Relaxed point defects in Y2MgB4O10 (P21/c)

Each is one defect in a periodic cell, named by the atoms that it adds and removes. Nearby atoms may have rearranged, and its site needn't be the most stable one. Unless it was free, the lattice is the bulk crystal's, which may come from another functional.

One interstitial H atom (B16HMg4O40Y8, net moment 1 μB), relaxed in r2SCAN with the lattice free:
69
Lattice="4.4996 -7.2645 -0.0104 -0.0047 -14.532 -0.0168 -13.3003 14.5167 -9.3945" pbc="T T T"
Mg -8.804 -0.012 -9.412
O -11.819 -1.521 -9.082
O -11.816 5.755 -9.065
O -12.193 2.812 -9.023
O -12.188 10.075 -9.017
B -11.204 1.89 -8.601
B -11.196 9.158 -8.591
O -7.4 -6.632 -8.115
O -7.39 0.648 -8.07
B -6.752 -7.992 -7.932
Y -8.819 -2.92 -7.867
O -9.843 -0.711 -7.878
B -6.747 -0.712 -7.906
Y -8.819 4.34 -7.86
O -9.838 6.563 -7.864
O -10.326 2.373 -7.464
O -10.318 9.632 -7.461
O -7.387 5.964 -6.657
O -7.386 -1.251 -6.645
Y -4.39 -6.544 -6.271
Y -4.379 0.717 -6.268
O -7.865 -4.324 -6.246
B -6.457 -4.328 -6.213
O -7.867 2.928 -6.243
B -6.458 2.909 -6.209
O -5.816 -2.97 -6.065
O -5.813 4.267 -6.044
H -6.641 -6.707 -5.943
B -6.505 -1.725 -5.52
B -6.505 5.5 -5.518
O -5.507 -8.119 -5.099
O -5.507 -0.813 -5.091
O -5.875 -5.084 -5.01
O -5.889 2.12 -5.042
Mg -4.397 -3.623 -4.709
Mg -4.398 3.623 -4.696
O -2.912 -9.403 -4.379
O -2.915 -2.145 -4.373
O -3.296 -6.462 -4.328
O -3.29 0.834 -4.293
B -2.294 -12.779 -3.884
B -2.299 -5.548 -3.904
O -2.987 -11.546 -3.353
O -2.985 -4.297 -3.364
B -2.343 -10.185 -3.206
O -0.935 -10.196 -3.171
Y -4.415 -7.994 -3.161
B -2.345 -2.937 -3.2
O -0.936 -2.948 -3.166
Y -4.419 -0.723 -3.152
O -1.418 -13.275 -2.771
O -1.42 -6.023 -2.776
O 1.514 -16.902 -1.962
O 1.515 -9.65 -1.953
O 1.032 -13.842 -1.562
Y 0.013 -11.623 -1.562
Y 0.011 -4.357 -1.551
B -2.059 -6.564 -1.514
O 1.034 -6.572 -1.547
B -2.058 0.705 -1.5
O -1.415 -7.924 -1.35
O -1.42 -0.659 -1.35
B 2.392 -16.438 -0.831
B 2.391 -9.172 -0.822
O 3.385 -17.357 -0.407
O 3.01 -13.028 -0.358
O 3.386 -10.086 -0.399
O 3.013 -5.77 -0.344
Mg -0.005 -0.008 -0.009
